Relaxed structures from a DFT study of TiHCl adsorbed on N/Ti-terminated TiN(100)

They can include metastable forms and reference structures, such as a clean host or a free molecule. Learned potentials proposed many of the starting structures, and made any amorphous part.

A slab (ClHN48Ti49), relaxed in rev-vdW-DF2 with the first 48 atoms held:
99
Lattice="10.7848 0 0 -4.148 9.9552 0 0 0 22.5" pbc="T T F"
N 0.01 0 6
Ti 2.084 0.415 6
N 4.158 0.83 6
Ti 6.232 1.244 6
N 8.306 1.659 6
Ti -0.405 2.074 6
N 1.669 2.489 6
Ti 3.743 2.904 6
N 5.817 3.318 6
Ti 7.891 3.733 6
N -0.82 4.148 6
Ti 1.254 4.563 6
N 3.328 4.978 6
Ti 5.402 5.392 6
N 7.476 5.807 6
Ti -1.234 6.222 6
N 0.84 6.637 6
Ti 2.914 7.052 6
N 4.988 7.466 6
Ti 7.062 7.881 6
N -1.649 8.296 6
Ti 0.425 8.711 6
N 2.499 9.126 6
Ti 4.573 9.54 6
Ti 0.01 0 8.115
N 2.084 0.415 8.115
Ti 4.158 0.83 8.115
N 6.232 1.244 8.115
Ti 8.306 1.659 8.115
N -0.405 2.074 8.115
Ti 1.669 2.489 8.115
N 3.743 2.904 8.115
Ti 5.817 3.318 8.115
N 7.891 3.733 8.115
Ti -0.82 4.148 8.115
N 1.254 4.563 8.115
Ti 3.328 4.978 8.115
N 5.402 5.392 8.115
Ti 7.476 5.807 8.115
N -1.234 6.222 8.115
Ti 0.84 6.637 8.115
N 2.914 7.052 8.115
Ti 4.988 7.466 8.115
N 7.062 7.881 8.115
Ti -1.649 8.296 8.115
N 0.425 8.711 8.115
Ti 2.499 9.126 8.115
N 4.573 9.54 8.115
Ti 2.063 0.43 10.228
N 4.158 0.83 10.241
Ti 6.251 1.25 10.223
N 8.31 1.661 10.242
Ti 3.723 2.897 10.228
N 5.817 3.318 10.241
Ti 7.914 3.713 10.233
Ti 1.245 4.544 10.225
N 3.328 4.978 10.24
Ti 5.406 5.389 10.209
N 7.475 5.804 10.241
Ti -1.234 6.211 10.219
N 0.84 6.636 10.24
Ti 2.913 7.051 10.21
N 4.986 7.467 10.239
Ti 7.061 7.892 10.219
N -1.648 8.298 10.241
Ti 0.421 8.714 10.211
N 2.499 9.125 10.24
Ti 4.581 9.564 10.231
N 0.009 0.003 10.251
Ti -0.403 2.074 10.324
N 1.667 2.487 10.252
N -0.819 4.145 10.251
Ti 4.17 0.816 12.23
Ti 5.802 3.333 12.23
Ti 3.33 4.993 12.23
Ti 7.46 5.809 12.232
Ti 0.854 6.649 12.231
Ti 4.973 7.455 12.23
Ti -1.632 8.291 12.233
Ti 2.496 9.107 12.231
Ti 8.213 1.641 12.335
Ti 1.749 2.504 12.333
Ti -0.828 4.238 12.301
Ti 6.668 9.867 12.301
N 2.1 0.397 12.357
N 6.215 1.238 12.384
N -0.409 2.073 12.372
N 3.766 2.91 12.366
N 7.87 3.754 12.361
N 1.265 4.588 12.357
N 5.4 5.393 12.378
N -1.234 6.234 12.393
N 2.913 7.051 12.382
N 7.062 7.869 12.392
N 0.426 8.709 12.378
N 4.559 9.51 12.361
Ti -0.471 2.063 14.239
H 8.501 1.698 14.27
Cl 1.68 2.494 14.996

A slab (ClHN48Ti49), relaxed in rev-vdW-DF2 with the first 48 atoms held:
99
Lattice="10.7848 0 0 -4.148 9.9552 0 0 0 22.5" pbc="T T F"
N 0.01 0 6
Ti 2.084 0.415 6
N 4.158 0.83 6
Ti 6.232 1.244 6
N 8.306 1.659 6
Ti -0.405 2.074 6
N 1.669 2.489 6
Ti 3.743 2.904 6
N 5.817 3.318 6
Ti 7.891 3.733 6
N -0.82 4.148 6
Ti 1.254 4.563 6
N 3.328 4.978 6
Ti 5.402 5.392 6
N 7.476 5.807 6
Ti -1.234 6.222 6
N 0.84 6.637 6
Ti 2.914 7.052 6
N 4.988 7.466 6
Ti 7.062 7.881 6
N -1.649 8.296 6
Ti 0.425 8.711 6
N 2.499 9.126 6
Ti 4.573 9.54 6
Ti 0.01 0 8.115
N 2.084 0.415 8.115
Ti 4.158 0.83 8.115
N 6.232 1.244 8.115
Ti 8.306 1.659 8.115
N -0.405 2.074 8.115
Ti 1.669 2.489 8.115
N 3.743 2.904 8.115
Ti 5.817 3.318 8.115
N 7.891 3.733 8.115
Ti -0.82 4.148 8.115
N 1.254 4.563 8.115
Ti 3.328 4.978 8.115
N 5.402 5.392 8.115
Ti 7.476 5.807 8.115
N -1.234 6.222 8.115
Ti 0.84 6.637 8.115
N 2.914 7.052 8.115
Ti 4.988 7.466 8.115
N 7.062 7.881 8.115
Ti -1.649 8.296 8.115
N 0.425 8.711 8.115
Ti 2.499 9.126 8.115
N 4.573 9.54 8.115
N 0.015 0.008 10.229
Ti 2.089 0.408 10.203
N 4.162 0.822 10.236
Ti 6.233 1.246 10.224
N 8.301 1.67 10.236
Ti -0.413 2.076 10.203
N 1.664 2.481 10.23
Ti 3.745 2.914 10.213
Ti 7.864 3.747 10.223
N -0.828 4.149 10.236
Ti 1.264 4.569 10.213
N 3.325 4.972 10.216
Ti -1.234 6.224 10.223
N 4.993 7.474 10.222
Ti 7.069 7.88 10.204
N -1.638 8.295 10.236
Ti 0.448 8.691 10.223
Ti 4.569 9.547 10.204
N 5.807 3.326 10.262
Ti 5.366 5.411 10.329
N 7.466 5.811 10.26
N 0.85 6.63 10.262
Ti 2.945 7.025 10.329
N 2.506 9.118 10.259
Ti 0.042 0.047 12.219
Ti 4.147 0.813 12.225
Ti 8.316 1.677 12.228
Ti 1.638 2.442 12.217
Ti -0.831 4.132 12.225
Ti 5.105 7.643 12.243
Ti -1.636 8.312 12.228
N 3.727 2.837 12.348
Ti 5.824 3.272 12.263
N 1.2 4.523 12.348
Ti 3.215 4.808 12.283
Ti 7.52 5.817 12.258
Ti 0.795 6.625 12.263
N 7.111 7.918 12.342
Ti 2.491 9.169 12.258
N 4.588 9.601 12.342
N 2.093 0.409 12.376
N 6.232 1.245 12.39
N -0.414 2.08 12.376
N 7.869 3.748 12.399
N -1.234 6.222 12.39
N 0.447 8.696 12.399
N 5.325 5.452 12.542
N 2.999 7.004 12.542
Ti 4.186 6.264 14.069
H 3.193 4.774 14.233
Cl 5.285 7.915 15.239
